Relaxed structures from a DFT study of AlCl3 adsorbed on bare IrO2(110)

They can include metastable forms and reference structures, such as a clean host or a free molecule. Learned potentials proposed many of the starting structures, and made any amorphous part.

A slab (1 Al, 3 Cl, 36 Ir and 72 O atoms), relaxed in r2SCAN+rVV10 with the first 36 atoms held:
112
Lattice="11.395 0 0 -4.3741 10.5221 0 0 0 30" pbc="T T F"
O 0 0 5
O 8.767 1.754 5
O 6.139 3.507 5
O 3.51 5.261 5
O 0.882 7.015 5
O -1.746 8.768 5
O 2.398 0.747 6.21
Ir 4.383 0.877 6.21
Ir 10.081 0.877 6.21
O 6.369 1.006 6.21
O -0.23 2.501 6.21
Ir 1.755 2.631 6.21
Ir 7.453 2.631 6.21
O 3.741 2.76 6.21
O 8.537 4.255 6.21
Ir -0.873 4.384 6.21
Ir 4.824 4.384 6.21
O 1.113 4.513 6.21
O 5.908 6.008 6.21
Ir 2.196 6.138 6.21
Ir 7.894 6.138 6.21
O -1.516 6.267 6.21
O 3.28 7.762 6.21
Ir -0.432 7.891 6.21
Ir 5.266 7.891 6.21
O 7.251 8.021 6.21
O 0.652 9.516 6.21
Ir -3.06 9.645 6.21
Ir 2.638 9.645 6.21
O 4.623 9.774 6.21
O 0 0 7.419
O 8.767 1.754 7.419
O 6.139 3.507 7.419
O 3.51 5.261 7.419
O 0.882 7.015 7.419
O -1.746 8.768 7.419
O 4.253 0.678 8.125
O 1.654 2.487 8.13
O -0.977 4.238 8.131
O 7.798 5.985 8.131
O 5.173 7.743 8.13
O 2.504 9.448 8.125
O 6.743 1.567 9.286
Ir 3.033 1.696 9.34
O 4.116 3.323 9.278
O 1.485 5.078 9.306
O -1.143 6.826 9.308
O 7.63 8.582 9.306
Ir 3.912 8.713 9.34
O 4.999 10.337 9.278
Ir 1.285 10.464 9.344
O 1.947 0.075 9.438
Ir 8.732 1.693 9.353
O -0.679 1.827 9.409
Ir 0.396 3.461 9.35
Ir 6.096 3.452 9.353
O 8.084 3.576 9.411
Ir 3.477 5.203 9.37
Ir 9.17 5.204 9.356
O 5.458 5.335 9.409
Ir 0.845 6.958 9.373
Ir 6.555 6.955 9.35
O 2.832 7.088 9.438
Ir -1.784 8.712 9.373
O 0.201 8.839 9.437
Ir 6.98 10.469 9.37
O 4.435 0.96 10.562
O 1.804 2.699 10.557
O -0.904 4.351 10.578
O 7.876 6.096 10.578
O 5.31 7.963 10.557
O 2.694 9.724 10.562
O 8.701 1.609 11.291
O 6.03 3.391 11.291
O 3.45 5.142 11.332
O 0.81 6.897 11.326
O -1.827 8.657 11.326
O 6.934 10.42 11.332
Ir 7.331 2.449 12.434
O 2.324 0.653 12.536
Ir 4.299 0.755 12.471
O -0.273 2.401 12.496
Ir 1.7 2.535 12.462
O 5.832 5.93 12.496
O 3.222 7.657 12.536
Ir 5.199 7.804 12.463
O 0.57 9.392 12.506
Ir 2.558 9.52 12.471
Ir 10.033 0.792 12.566
O 6.269 0.857 12.578
O 3.686 2.657 12.636
Ir -0.919 4.281 12.558
Ir 4.765 4.308 12.567
O 1.071 4.415 12.558
Ir 2.136 6.035 12.558
Ir 7.817 6.056 12.558
O -1.587 6.16 12.579
Ir -0.511 7.773 12.554
O 7.177 7.945 12.558
Ir -3.131 9.55 12.558
O 4.549 9.685 12.636
O 8.447 4.12 12.696
O 3.463 5.178 13.726
O 0.835 6.937 13.71
O -1.8 8.695 13.71
O 6.963 10.446 13.726
O 8.646 1.805 13.757
O 6.233 3.415 13.757
Al 8.048 3.522 14.644
Cl -1.004 4.087 14.873
Cl 7.671 5.902 14.873
Cl 7.623 2.886 16.602

A slab (1 Al, 3 Cl, 36 Ir and 72 O atoms), relaxed in r2SCAN+rVV10 with the first 36 atoms held:
112
Lattice="11.395 0 0 -4.3741 10.5221 0 0 0 30" pbc="T T F"
O 0 0 5
O 8.767 1.754 5
O 6.139 3.507 5
O 3.51 5.261 5
O 0.882 7.015 5
O -1.746 8.768 5
O 2.398 0.747 6.21
Ir 4.383 0.877 6.21
Ir 10.081 0.877 6.21
O 6.369 1.006 6.21
O -0.23 2.501 6.21
Ir 1.755 2.631 6.21
Ir 7.453 2.631 6.21
O 3.741 2.76 6.21
O 8.537 4.255 6.21
Ir -0.873 4.384 6.21
Ir 4.824 4.384 6.21
O 1.113 4.513 6.21
O 5.908 6.008 6.21
Ir 2.196 6.138 6.21
Ir 7.894 6.138 6.21
O -1.516 6.267 6.21
O 3.28 7.762 6.21
Ir -0.432 7.891 6.21
Ir 5.266 7.891 6.21
O 7.251 8.021 6.21
O 0.652 9.516 6.21
Ir -3.06 9.645 6.21
Ir 2.638 9.645 6.21
O 4.623 9.774 6.21
O 0 0 7.419
O 8.767 1.754 7.419
O 6.139 3.507 7.419
O 3.51 5.261 7.419
O 0.882 7.015 7.419
O -1.746 8.768 7.419
O 4.249 0.68 8.126
O 1.655 2.483 8.131
O -0.979 4.223 8.13
O 7.792 5.971 8.128
O 5.154 7.723 8.125
O 2.497 9.451 8.124
O 6.74 1.57 9.287
Ir 3.034 1.697 9.346
O 4.118 3.321 9.293
O 1.485 5.077 9.301
O -1.144 6.825 9.298
Ir 6.549 6.955 9.338
O 7.628 8.581 9.29
Ir 3.908 8.714 9.335
O 4.997 10.338 9.273
Ir 1.281 10.467 9.345
O 1.946 0.074 9.433
Ir 8.727 1.695 9.352
O -0.68 1.827 9.413
Ir 0.401 3.458 9.35
Ir 6.099 3.452 9.37
O 8.087 3.577 9.41
Ir 3.474 5.201 9.372
Ir 9.176 5.201 9.351
O 5.457 5.335 9.42
Ir 0.843 6.957 9.373
O 2.829 7.087 9.441
Ir -1.786 8.711 9.368
O 0.199 8.839 9.44
Ir 6.981 10.467 9.363
O 5.317 7.981 10.54
O 4.431 0.958 10.569
O 1.804 2.704 10.567
O -0.872 4.377 10.576
O 7.881 6.111 10.559
O 2.694 9.735 10.558
O 8.681 1.601 11.29
O 6.039 3.386 11.335
O 3.413 5.121 11.334
O 0.789 6.89 11.326
O -1.833 8.657 11.319
O 6.942 10.418 11.314
Ir 5.164 7.79 12.437
O 2.311 0.647 12.53
Ir 4.287 0.765 12.478
Ir 10.004 0.756 12.54
O -0.316 2.384 12.498
Ir 1.664 2.527 12.473
Ir 7.378 2.465 12.497
O 8.419 4.139 12.49
Ir -0.984 4.272 12.546
O 5.797 5.924 12.457
Ir 7.782 6.063 12.512
O 3.187 7.647 12.52
O 7.151 7.942 12.529
O 0.554 9.399 12.517
Ir -3.144 9.543 12.545
Ir 2.534 9.522 12.465
O 6.27 0.875 12.609
Ir 4.729 4.307 12.567
O 1.019 4.399 12.62
Ir 2.098 6.02 12.564
O -1.618 6.163 12.566
Ir -0.529 7.772 12.553
O 4.531 9.66 12.592
O 3.659 2.657 12.656
O 8.663 1.62 13.696
O 3.442 5.195 13.73
O 0.805 6.93 13.716
O -1.822 8.685 13.71
O 6.944 10.43 13.708
O 6.212 3.472 13.821
Al 7.618 3.895 14.868
Cl -1.37 4.038 14.852
Cl 7.53 6.132 14.877
Cl 7.369 3.07 16.764

A slab (1 Al, 3 Cl, 36 Ir and 72 O atoms), relaxed in r2SCAN+rVV10 with the first 36 atoms held:
112
Lattice="11.395 0 0 -4.3741 10.5221 0 0 0 30" pbc="T T F"
O 0 0 5
O 8.767 1.754 5
O 6.139 3.507 5
O 3.51 5.261 5
O 0.882 7.015 5
O -1.746 8.768 5
O 2.398 0.747 6.21
Ir 4.383 0.877 6.21
Ir 10.081 0.877 6.21
O 6.369 1.006 6.21
O -0.23 2.501 6.21
Ir 1.755 2.631 6.21
Ir 7.453 2.631 6.21
O 3.741 2.76 6.21
O 8.537 4.255 6.21
Ir -0.873 4.384 6.21
Ir 4.824 4.384 6.21
O 1.113 4.513 6.21
O 5.908 6.008 6.21
Ir 2.196 6.138 6.21
Ir 7.894 6.138 6.21
O -1.516 6.267 6.21
O 3.28 7.762 6.21
Ir -0.432 7.891 6.21
Ir 5.266 7.891 6.21
O 7.251 8.021 6.21
O 0.652 9.516 6.21
Ir -3.06 9.645 6.21
Ir 2.638 9.645 6.21
O 4.623 9.774 6.21
O 0 0 7.419
O 8.767 1.754 7.419
O 6.139 3.507 7.419
O 3.51 5.261 7.419
O 0.882 7.015 7.419
O -1.746 8.768 7.419
O 4.469 1.005 8.132
O 1.843 2.744 8.13
O -0.771 4.528 8.126
O 8.015 6.33 8.124
O 5.39 8.083 8.127
O 2.728 9.792 8.133
O 2.02 0.175 9.318
O -0.607 1.925 9.307
Ir 0.481 3.545 9.343
O 8.152 3.679 9.298
Ir -2.162 5.305 9.332
O 5.523 5.432 9.288
Ir 6.605 7.057 9.343
O 2.897 7.189 9.294
Ir 3.981 8.813 9.344
O 0.266 8.948 9.303
Ir 0.03 0.046 9.376
Ir 5.719 0.053 9.356
O 6.815 1.669 9.416
Ir 3.106 1.795 9.357
Ir 8.802 1.797 9.371
O 4.184 3.424 9.402
Ir 6.169 3.551 9.366
O 1.554 5.179 9.406
Ir 3.54 5.307 9.363
O -1.073 6.929 9.416
Ir 0.913 7.064 9.363
O 7.69 8.683 9.437
Ir -1.717 8.811 9.36
O 5.067 10.437 9.432
O -0.933 4.299 10.54
O 4.397 0.911 10.591
O 1.773 2.635 10.571
O 7.822 6.026 10.554
O 5.194 7.793 10.564
O 2.585 9.568 10.566
O 0.061 0.106 11.334
O 8.829 1.844 11.332
O 6.199 3.608 11.322
O 3.578 5.371 11.316
O 0.958 7.14 11.311
O -1.678 8.846 11.296
Ir -0.808 4.527 12.435
O 1.168 4.678 12.44
O 6.454 1.126 12.522
O -0.175 2.653 12.528
Ir 1.804 2.796 12.53
O 3.801 2.882 12.528
Ir 7.952 6.247 12.463
Ir 2.274 6.272 12.54
O -1.455 6.392 12.528
Ir -0.345 8.014 12.541
Ir 5.328 8.008 12.475
O 7.297 8.098 12.541
Ir -3.003 9.687 12.497
Ir 2.717 9.779 12.471
Ir 4.456 0.998 12.584
Ir 10.154 1.034 12.568
Ir 7.523 2.752 12.558
O 8.61 4.37 12.582
Ir 4.886 4.492 12.552
O 5.964 6.112 12.566
O 3.347 7.894 12.593
O 0.732 9.636 12.566
O 4.709 9.898 12.592
O 2.431 0.855 12.81
O 8.834 1.878 13.725
O 6.21 3.628 13.71
O 3.573 5.383 13.705
O 0.934 7.109 13.703
O -1.695 8.865 13.701
O 0.213 0.189 13.809
Al 1.785 0.655 14.688
Cl 4.313 0.902 14.888
Cl 1.645 2.906 14.88
Cl -2.787 10.307 16.583

A slab (36 Ir and 72 O atoms), relaxed in r2SCAN+rVV10 with the first 36 atoms held:
108
Lattice="11.395 0 0 -4.3741 10.5221 0 0 0 26" pbc="T T F"
O 0 0 5
O 8.767 1.754 5
O 6.139 3.507 5
O 3.51 5.261 5
O 0.882 7.015 5
O -1.746 8.768 5
O 2.398 0.747 6.21
Ir 4.383 0.877 6.21
Ir 10.081 0.877 6.21
O 6.369 1.006 6.21
O -0.23 2.501 6.21
Ir 1.755 2.631 6.21
Ir 7.453 2.631 6.21
O 3.741 2.76 6.21
O 8.537 4.255 6.21
Ir -0.873 4.384 6.21
Ir 4.824 4.384 6.21
O 1.113 4.513 6.21
O 5.908 6.008 6.21
Ir 2.196 6.138 6.21
Ir 7.894 6.138 6.21
O -1.516 6.267 6.21
O 3.28 7.762 6.21
Ir -0.432 7.891 6.21
Ir 5.266 7.891 6.21
O 7.251 8.021 6.21
O 0.652 9.516 6.21
Ir -3.06 9.645 6.21
Ir 2.638 9.645 6.21
O 4.623 9.774 6.21
O 0 0 7.419
O 8.767 1.754 7.419
O 6.139 3.507 7.419
O 3.51 5.261 7.419
O 0.882 7.015 7.419
O -1.746 8.768 7.419
O 4.244 0.667 8.124
O 1.615 2.42 8.124
O -1.013 4.174 8.124
O 7.753 5.927 8.124
O 5.126 7.682 8.124
O 2.498 9.436 8.124
O 6.739 1.561 9.277
Ir 3.027 1.69 9.341
O 4.111 3.315 9.277
Ir 0.399 3.444 9.341
O 1.483 5.069 9.276
Ir 9.165 5.197 9.34
O -1.145 6.822 9.277
Ir 6.537 6.951 9.341
O 7.622 8.576 9.276
Ir 3.909 8.705 9.341
O 4.993 10.33 9.277
Ir 1.281 10.458 9.341
O 1.942 0.064 9.446
Ir 8.723 1.688 9.369
O -0.686 1.818 9.447
Ir 6.095 3.442 9.369
O 8.081 3.572 9.446
Ir 3.467 5.196 9.369
O 5.453 5.325 9.446
Ir 0.839 6.949 9.369
O 2.824 7.079 9.446
Ir -1.79 8.703 9.369
O 0.196 8.833 9.447
Ir 6.977 10.457 9.369
O 4.441 0.963 10.558
O 1.814 2.718 10.558
O -0.815 4.471 10.558
O 7.952 6.225 10.558
O 5.324 7.978 10.558
O 2.695 9.732 10.558
O 8.67 1.609 11.322
O 6.042 3.363 11.322
O 3.414 5.116 11.322
O 0.786 6.87 11.322
O -1.843 8.624 11.322
O 6.924 10.378 11.322
O 2.299 0.599 12.518
Ir 4.28 0.723 12.46
O -0.33 2.353 12.518
Ir 1.652 2.476 12.459
O 8.438 4.106 12.518
Ir -0.976 4.23 12.459
O 5.81 5.86 12.518
Ir 7.791 5.983 12.459
O 3.181 7.614 12.518
Ir 5.163 7.737 12.459
O 0.553 9.367 12.518
Ir 2.535 9.491 12.459
Ir 9.979 0.724 12.553
O 6.267 0.853 12.604
Ir 7.351 2.477 12.553
O 3.639 2.607 12.604
Ir 4.723 4.231 12.553
O 1.01 4.361 12.603
Ir 2.095 5.985 12.553
O -1.618 6.114 12.602
Ir -0.534 7.739 12.553
O 7.149 7.868 12.603
Ir -3.162 9.492 12.553
O 4.521 9.621 12.604
O 8.681 1.624 13.714
O 6.053 3.379 13.714
O 3.425 5.133 13.713
O 0.797 6.886 13.713
O -1.832 8.64 13.713
O 6.936 10.394 13.714

A slab (1 Al, 3 Cl, 36 Ir and 72 O atoms), relaxed in rev-vdW-DF2 with the first 36 atoms held:
112
Lattice="11.4679 0 0 -4.4021 10.5894 0 0 0 30.192" pbc="T T F"
O 0 0 5.032
O 8.823 1.765 5.032
O 6.178 3.529 5.032
O 3.533 5.295 5.032
O 0.888 7.06 5.032
O -1.757 8.824 5.032
O 2.413 0.752 6.25
Ir 4.411 0.883 6.25
Ir 10.146 0.883 6.25
O 6.41 1.012 6.25
O -0.232 2.517 6.25
Ir 1.766 2.648 6.25
Ir 7.501 2.648 6.25
O 3.765 2.778 6.25
O 8.592 4.282 6.25
Ir -0.879 4.412 6.25
Ir 4.855 4.412 6.25
O 1.12 4.542 6.25
O 5.946 6.046 6.25
Ir 2.21 6.177 6.25
Ir 7.944 6.177 6.25
O -1.526 6.307 6.25
O 3.301 7.812 6.25
Ir -0.435 7.941 6.25
Ir 5.3 7.941 6.25
O 7.297 8.072 6.25
O 0.656 9.577 6.25
Ir -3.08 9.707 6.25
Ir 2.655 9.707 6.25
O 4.653 9.837 6.25
O 0 0 7.467
O 8.823 1.765 7.467
O 6.178 3.529 7.467
O 3.533 5.295 7.467
O 0.888 7.06 7.467
O -1.757 8.824 7.467
O 4.248 0.646 8.191
O 1.61 2.434 8.2
O -1.033 4.187 8.204
O 7.807 5.949 8.201
O 5.158 7.715 8.192
O 2.489 9.47 8.187
O 6.773 1.559 9.327
O 4.125 3.321 9.33
O 1.473 5.085 9.339
O 7.663 8.609 9.343
O 5.017 10.383 9.335
Ir 3.034 1.685 9.411
Ir 8.77 1.685 9.429
Ir 6.122 3.45 9.426
Ir 0.38 3.453 9.427
Ir 3.474 5.213 9.425
Ir 9.218 5.21 9.429
O -1.165 6.844 9.353
Ir 0.834 6.982 9.421
Ir 6.576 6.974 9.412
Ir -1.812 8.744 9.437
Ir 3.922 8.749 9.399
Ir 1.278 10.515 9.408
Ir 7.016 10.505 9.433
O 1.946 0.048 9.523
O -0.7 1.809 9.512
O 8.119 3.575 9.499
O 5.472 5.343 9.502
O 2.832 7.11 9.507
O 0.186 8.878 9.525
O 4.459 0.961 10.633
O 1.811 2.707 10.638
O 5.343 8.023 10.612
O 2.711 9.79 10.624
O -0.917 4.364 10.675
O 7.932 6.145 10.653
O 8.71 1.605 11.398
O 6.058 3.361 11.391
O 3.403 5.117 11.387
O 0.798 6.907 11.372
O -1.873 8.668 11.409
O 6.966 10.435 11.409
O 5.77 5.874 12.536
Ir 5.142 7.763 12.526
Ir 4.281 0.712 12.569
Ir 10.014 0.703 12.643
O -0.349 2.328 12.62
Ir 1.63 2.453 12.563
Ir 7.378 2.482 12.635
O 8.459 4.117 12.604
Ir 4.715 4.223 12.624
Ir 2.085 5.985 12.626
Ir 7.765 6.005 12.616
O 3.164 7.647 12.632
Ir -0.495 7.809 12.582
O 7.127 7.897 12.631
O 0.558 9.441 12.647
Ir 2.527 9.545 12.557
O 2.291 0.562 12.694
O 6.286 0.851 12.675
O 3.621 2.593 12.7
Ir -1.005 4.233 12.673
O 0.996 4.35 12.672
Ir -3.24 9.513 12.653
O 4.523 9.655 12.689
O -1.658 6.168 12.9
O 8.695 1.591 13.802
O 6.047 3.363 13.796
O 3.422 5.146 13.795
O 0.772 6.906 13.793
O 6.932 10.415 13.819
O -1.897 8.489 13.898
Al -1.727 6.849 14.794
Cl -0.983 4.399 14.988
Cl 7.601 6.093 14.98
Cl -0.983 7.366 16.691

A slab (1 Al, 3 Cl, 36 Ir and 72 O atoms), relaxed in vdW-DF2 with the first 36 atoms held:
112
Lattice="11.7722 0 0 -4.5189 10.8703 0 0 0 30.993" pbc="T T F"
O 0 0 5.166
O 9.057 1.812 5.166
O 6.342 3.623 5.166
O 3.626 5.435 5.166
O 0.911 7.247 5.166
O -1.804 9.058 5.166
O 2.477 0.772 6.416
Ir 4.528 0.906 6.416
Ir 10.415 0.906 6.416
O 6.58 1.039 6.416
O -0.238 2.584 6.416
Ir 1.813 2.718 6.416
Ir 7.7 2.718 6.416
O 3.865 2.851 6.416
O 8.82 4.396 6.416
Ir -0.902 4.529 6.416
Ir 4.984 4.529 6.416
O 1.15 4.662 6.416
O 6.104 6.207 6.416
Ir 2.269 6.341 6.416
Ir 8.155 6.341 6.416
O -1.566 6.474 6.416
O 3.389 8.019 6.416
Ir -0.446 8.152 6.416
Ir 5.44 8.152 6.416
O 7.491 8.287 6.416
O 0.674 9.831 6.416
Ir -3.161 9.964 6.416
Ir 2.725 9.964 6.416
O 4.776 10.098 6.416
O 0 0 7.665
O 9.057 1.812 7.665
O 6.342 3.623 7.665
O 3.626 5.435 7.665
O 0.911 7.247 7.665
O -1.804 9.058 7.665
O 4.383 0.698 8.414
O 1.672 2.536 8.427
O -1.04 4.331 8.435
O 8.045 6.15 8.43
O 5.32 7.948 8.415
O 2.582 9.756 8.41
O 6.963 1.616 9.591
O 4.247 3.424 9.595
O 1.524 5.239 9.607
O -1.183 7.044 9.622
O 7.88 8.854 9.613
O 5.161 10.674 9.597
Ir 3.126 1.749 9.668
Ir 9.015 1.747 9.681
Ir 0.399 3.572 9.694
Ir 6.299 3.558 9.68
O 8.351 3.692 9.747
Ir 3.581 5.368 9.678
Ir 9.48 5.37 9.697
O 5.635 5.503 9.746
Ir 0.869 7.186 9.676
Ir 6.768 7.176 9.674
Ir -1.847 8.994 9.696
Ir 4.04 8.997 9.655
Ir 1.324 10.812 9.663
Ir 7.215 10.803 9.684
O 2.011 0.069 9.768
O -0.708 1.881 9.755
O 2.922 7.317 9.751
O 0.205 9.133 9.767
O 4.577 0.986 10.925
O 1.861 2.782 10.934
O 5.487 8.234 10.905
O 2.784 10.05 10.914
O -0.927 4.529 10.985
O 8.168 6.333 10.961
O 8.957 1.672 11.7
O 6.243 3.476 11.698
O 3.517 5.274 11.69
O 0.835 7.113 11.683
O -1.894 8.918 11.729
O 7.166 10.735 11.709
Ir 4.422 0.765 12.916
O -0.331 2.414 12.908
Ir 1.705 2.554 12.91
O 5.952 6.059 12.869
Ir -0.466 8.047 12.945
Ir 5.311 8.003 12.87
Ir 2.626 9.833 12.902
O 2.376 0.615 13.036
Ir 10.302 0.755 12.982
O 6.478 0.907 13.034
Ir 7.599 2.578 12.983
O 8.714 4.249 12.961
Ir 4.87 4.369 12.971
O 1.053 4.498 13.038
Ir 2.175 6.179 12.971
Ir 7.998 6.188 12.974
O 3.284 7.884 12.971
O 7.345 8.141 12.998
O 0.606 9.725 12.982
Ir -3.306 9.813 12.993
O 4.672 9.944 13.046
O 3.747 2.697 13.065
Ir -0.999 4.354 13.06
O -1.668 6.37 13.423
O 8.945 1.648 14.165
O 6.239 3.491 14.169
O 3.549 5.326 14.163
O 0.873 7.149 14.155
O 7.141 10.736 14.182
O -1.917 8.816 14.302
Al -1.923 7.239 15.188
Cl -0.973 4.147 15.392
Cl 7.825 6.278 15.433
Cl -0.929 7.367 17.032

A slab (36 Ir and 72 O atoms), relaxed in vdW-DF2 with the first 36 atoms held:
108
Lattice="11.7722 0 0 -4.5189 10.8703 0 0 0 30.993" pbc="T T F"
O 0 0 5.166
O 9.057 1.812 5.166
O 6.342 3.623 5.166
O 3.626 5.435 5.166
O 0.911 7.247 5.166
O -1.804 9.058 5.166
O 2.477 0.772 6.416
Ir 4.528 0.906 6.416
Ir 10.415 0.906 6.416
O 6.58 1.039 6.416
O -0.238 2.584 6.416
Ir 1.813 2.718 6.416
Ir 7.7 2.718 6.416
O 3.865 2.851 6.416
O 8.82 4.396 6.416
Ir -0.902 4.529 6.416
Ir 4.984 4.529 6.416
O 1.15 4.662 6.416
O 6.104 6.207 6.416
Ir 2.269 6.341 6.416
Ir 8.155 6.341 6.416
O -1.566 6.474 6.416
O 3.389 8.019 6.416
Ir -0.446 8.152 6.416
Ir 5.44 8.152 6.416
O 7.491 8.287 6.416
O 0.674 9.831 6.416
Ir -3.161 9.964 6.416
Ir 2.725 9.964 6.416
O 4.776 10.098 6.416
O 0 0 7.665
O 9.057 1.812 7.665
O 6.342 3.623 7.665
O 3.626 5.435 7.665
O 0.911 7.247 7.665
O -1.804 9.058 7.665
O 4.383 0.688 8.414
O 1.667 2.499 8.414
O -1.049 4.31 8.415
O 8.008 6.121 8.414
O 5.294 7.934 8.414
O 2.579 9.746 8.414
O 6.955 1.602 9.594
O 4.24 3.414 9.594
O 1.524 5.226 9.594
O -1.191 7.037 9.594
O 7.866 8.849 9.594
O 5.151 10.661 9.594
Ir 3.121 1.737 9.667
Ir 9.006 1.735 9.688
Ir 0.405 3.548 9.668
Ir 6.29 3.547 9.688
Ir 3.575 5.359 9.688
Ir 9.462 5.359 9.668
Ir 0.86 7.17 9.688
Ir 6.747 7.171 9.667
Ir -1.855 8.982 9.688
Ir 4.032 8.983 9.667
Ir 1.317 10.795 9.667
Ir 7.202 10.794 9.688
O 2.001 0.058 9.773
O -0.715 1.87 9.773
O 8.342 3.681 9.773
O 5.627 5.493 9.772
O 2.912 7.305 9.773
O 0.197 9.117 9.772
O 4.57 0.968 10.927
O 1.855 2.78 10.928
O -0.86 4.591 10.929
O 8.195 6.402 10.928
O 5.481 8.215 10.927
O 2.766 10.026 10.927
O 8.952 1.655 11.71
O 6.237 3.468 11.71
O 3.523 5.28 11.71
O 0.807 7.092 11.709
O -1.908 8.904 11.709
O 7.149 10.716 11.71
Ir 4.416 0.738 12.909
Ir 1.7 2.55 12.908
Ir -1.015 4.362 12.91
Ir 8.042 6.173 12.909
Ir 5.327 7.985 12.908
Ir 2.611 9.797 12.908
O 2.372 0.616 12.996
Ir 10.302 0.739 12.993
O -0.344 2.428 12.995
Ir 7.587 2.551 12.993
O 8.714 4.239 12.996
Ir 4.872 4.363 12.993
O 5.999 6.05 12.995
Ir 2.157 6.175 12.993
O 3.283 7.862 12.995
Ir -0.558 7.986 12.993
O 0.568 9.674 12.995
Ir -3.273 9.798 12.993
O 6.464 0.868 13.064
O 3.75 2.68 13.064
O 1.034 4.492 13.064
O -1.681 6.304 13.065
O 7.376 8.116 13.064
O 4.661 9.927 13.064
O 8.957 1.663 14.182
O 6.243 3.475 14.182
O 3.529 5.29 14.182
O 0.813 7.101 14.182
O -1.902 8.913 14.182
O 7.155 10.725 14.182
